Relaxed structures: I4/mmm NbGa3(112) on P4/nmm WO3(001)

1 cell of NbGa3(112) on 1 of WO3(001), with [1-10] along [100]; the film is strained by +4.0% and −0.8% in the plane and −0.7% along its normal. The learned potential PET-MAD placed the film on the substrate, for up to three pairs of terminations. DFT then relaxed up to 6 Å on each side of the interface, with the rest of the substrate held and the rest of the film rigid, and the same atoms of each slab alone.

The interface (18 Ga, 6 Nb, 36 O and 12 W atoms), relaxed in r2SCAN+rVV10:
72
Lattice="5.3025 0 0 0 5.3025 0 0 0 50.4" pbc="T T F"
O 0 2.65 6.542
W 0.006 2.653 8.226
O 1.351 1.299 8.501
O 3.949 1.298 8.503
O 1.346 4.006 8.491
O 3.942 3.998 8.491
W 2.656 0.001 8.917
O 5.3 2.655 10.549
O 2.653 5.3 10.635
W 0 2.651 12.304
O 1.326 1.326 12.56
O 3.977 1.326 12.56
O 1.326 3.977 12.56
O 3.977 3.977 12.56
W 2.651 0 12.817
O 0 2.651 14.471
O 2.651 0 14.57
W 0 2.651 16.224
O 1.326 1.326 16.481
O 3.977 1.326 16.481
O 1.326 3.977 16.481
O 3.977 3.977 16.481
W 2.651 0 16.737
O 0 2.651 18.391
O 2.651 0 18.49
W 0 2.651 20.144
O 1.326 1.326 20.401
O 3.977 1.326 20.401
O 1.326 3.977 20.401
O 3.977 3.977 20.401
W 2.651 0 20.658
O 0 2.651 22.312
O 2.651 0 22.411
W 0 2.651 24.065
O 1.326 1.326 24.321
O 3.977 1.326 24.321
O 1.326 3.977 24.321
O 3.977 3.977 24.321
W 2.651 0.001 24.577
O 0 2.619 26.225
O 2.652 5.302 26.363
W 0.003 2.632 27.946
O 1.389 3.845 28.336
O 4.087 4.009 28.342
O 1.222 1.244 28.372
O 3.921 1.405 28.367
W 2.653 5.285 28.458
O 2.655 5.257 30.243
Ga 0.007 0.06 31.907
Ga 1.339 2.654 32.137
Ga 3.978 2.651 32.133
Nb 2.658 0.105 32.226
Ga 2.66 1.627 34.438
Ga 1.325 4.158 34.417
Ga 3.995 4.157 34.415
Nb 0.009 1.463 34.517
Ga 1.332 0.259 36.725
Ga 3.988 0.259 36.724
Ga 0.009 2.931 36.714
Nb 2.66 2.918 36.769
Ga 1.345 1.694 39.006
Ga 3.977 1.692 39.005
Nb 0.008 4.344 39.005
Ga 2.659 4.348 39.003
Ga 0.011 0.406 41.262
Nb 2.66 0.506 41.268
Ga 1.347 3.121 41.299
Ga 3.982 3.126 41.31
Nb 0.02 1.909 43.388
Ga 1.301 4.588 43.556
Ga 4.027 4.62 43.57
Ga 2.67 1.966 43.927

The strained slab of I4/mmm NbGa3(112) alone (18 Ga and 6 Nb atoms), relaxed in r2SCAN+rVV10:
24
Lattice="5.3025 0 0 0 5.3025 0 0 0 25.6" pbc="T T F"
Ga 0.011 0.073 6.79
Ga 1.378 2.684 7.087
Ga 3.951 2.679 7.085
Nb 2.662 0.11 7.261
Ga 1.333 4.178 9.347
Ga 3.995 4.178 9.345
Nb 0.013 1.496 9.402
Ga 2.664 1.612 9.384
Ga 1.333 0.281 11.645
Ga 3.994 0.28 11.645
Ga 0.012 2.953 11.627
Nb 2.664 2.94 11.686
Ga 1.348 1.72 13.922
Ga 3.98 1.718 13.921
Nb 0.011 4.37 13.921
Ga 2.662 4.374 13.919
Ga 0.013 0.432 16.178
Nb 2.662 0.532 16.184
Ga 1.349 3.146 16.215
Ga 3.985 3.151 16.226
Nb 0.023 1.935 18.304
Ga 1.304 4.614 18.472
Ga 4.03 4.646 18.486
Ga 2.672 1.992 18.843
